Relaxed surfaces of LuSeCdAs (P3m1)

Miller indices refer to the conventional cell with roughly a = 4.1 Å, c = 6.9 Å. A slab's termination, or an adsorbate's site, needn't be the most stable one. Unless it was free, the lattice is the bulk crystal's, which may come from another functional.

A (01-12) slab (6 As, 6 Cd, 6 Lu and 6 Se atoms), relaxed in r2SCAN+rVV10 with the first 8 atoms held:
24
Lattice="4.1314 0 0 0 9.9221 0 0 0 28.2291" pbc="T T F"
Se 2.066 7.04 12.577
Lu 0 5.158 12.814
As 2.066 3.192 13.139
Cd 0 1.505 13.174
Se 0 9.62 15.056
Lu 2.066 7.739 15.292
As 0 5.772 15.618
Cd 2.066 4.086 15.652
Se 2.066 1.848 7.625
As 2.066 7.959 7.93
Lu 0 0.105 8.08
Cd 0 6.527 8.594
Se 0 4.429 10.095
Lu 2.066 2.536 10.284
Cd 2.066 8.73 10.535
As 0 0.545 10.748
Se 2.066 2.181 17.412
Lu 0 0.304 17.791
As 2.066 8.259 18.133
Cd 0 6.51 18.208
Lu 2.066 3.029 19.97
Se 0 4.82 20.164
Cd 2.066 9.542 20.42
As 0 1.158 20.679

A (11-20) slab (7 As, 7 Cd, 7 Lu and 7 Se atoms), relaxed in r2SCAN+rVV10:
28
Lattice="6.8733 0 0 0 7.1559 0 0 0 27.6343" pbc="T T F"
As 5.434 2.311 7.423
Se 1.435 4.978 7.497
Cd 3.881 4.308 7.939
Lu 0.037 0.089 8.021
Cd 4.179 1.258 9.496
Lu 0.027 3.635 9.529
As 5.21 5.936 9.674
Se 1.554 1.285 9.852
As 5.279 2.398 11.71
Se 1.442 4.786 11.737
Lu 6.842 0.01 11.822
Cd 4.041 4.74 11.795
Se 1.474 1.21 13.817
Cd 4.096 1.269 13.817
Lu 6.856 3.581 13.817
As 5.235 5.981 13.817
Lu 6.842 0.01 15.812
Cd 4.041 4.74 15.84
As 5.279 2.398 15.924
Se 1.442 4.786 15.898
Se 1.554 1.285 17.782
As 5.21 5.936 17.96
Cd 4.179 1.258 18.138
Lu 0.027 3.635 18.106
Lu 0.037 0.089 19.613
Cd 3.881 4.308 19.695
Se 1.435 4.978 20.138
As 5.434 2.311 20.211

A (01-11) slab (5 As, 5 Cd, 5 Lu and 5 Se atoms), relaxed in r2SCAN+rVV10 with the first 6 atoms held:
20
Lattice="4.1314 0 0 -2.0657 7.7488 0 0 0 29.1397" pbc="T T F"
Se 0 3.507 11.999
Cd 2.066 7.474 13.967
As 2.066 1.334 14.475
Lu 0 3.301 14.795
Se 2.066 5.159 15.172
Cd 2.066 1.377 17.141
As 0 5.866 7.897
Cd 2.066 4.315 8.238
Se 2.066 1.802 8.737
Lu 2.066 7.691 8.681
Cd 0 5.775 10.677
As 2.066 7.374 11.317
Lu 2.066 1.653 11.723
As 0 2.938 17.601
Lu 2.066 4.848 18.038
Se 0 6.731 18.087
Cd 0.002 3.079 20.516
As 2.067 4.737 20.827
Lu 0.001 6.719 20.811
Se 0.001 0.653 21.409

A (01-13) slab (7 As, 7 Cd, 7 Lu and 7 Se atoms), relaxed in r2SCAN+rVV10 with the first 10 atoms held:
28
Lattice="4.1314 0 0 -2.0657 12.7459 0 0 0 28.4778" pbc="T T F"
Lu 0 6.024 12.077
As 2.066 4.159 12.779
Cd 0 2.511 13.14
Se 0 10.837 13.408
Lu 2.066 9.037 14.006
As 0 7.172 14.708
Cd 2.066 5.524 15.07
Se 0 1.104 15.338
Lu 0 12.051 15.936
As 2.066 10.185 16.638
Se 2.066 1.796 7.619
Lu 0 0.206 8.426
As 0 10.87 8.676
Se 0 4.922 9.591
Cd 2.066 9.615 9.601
Lu 2.066 3.163 9.999
As 0 1.156 10.951
Cd 0 12.199 11.045
Se 2.066 7.867 11.529
Cd 0 8.432 17.024
Se 2.066 4.054 17.225
Lu 0 2.332 17.87
Cd 2.066 11.618 18.739
As 2.066 0.455 18.793
Se 0 7.268 19.354
Lu 2.066 5.475 19.524
As 0 3.787 20.594
Cd 2.066 2.264 20.688
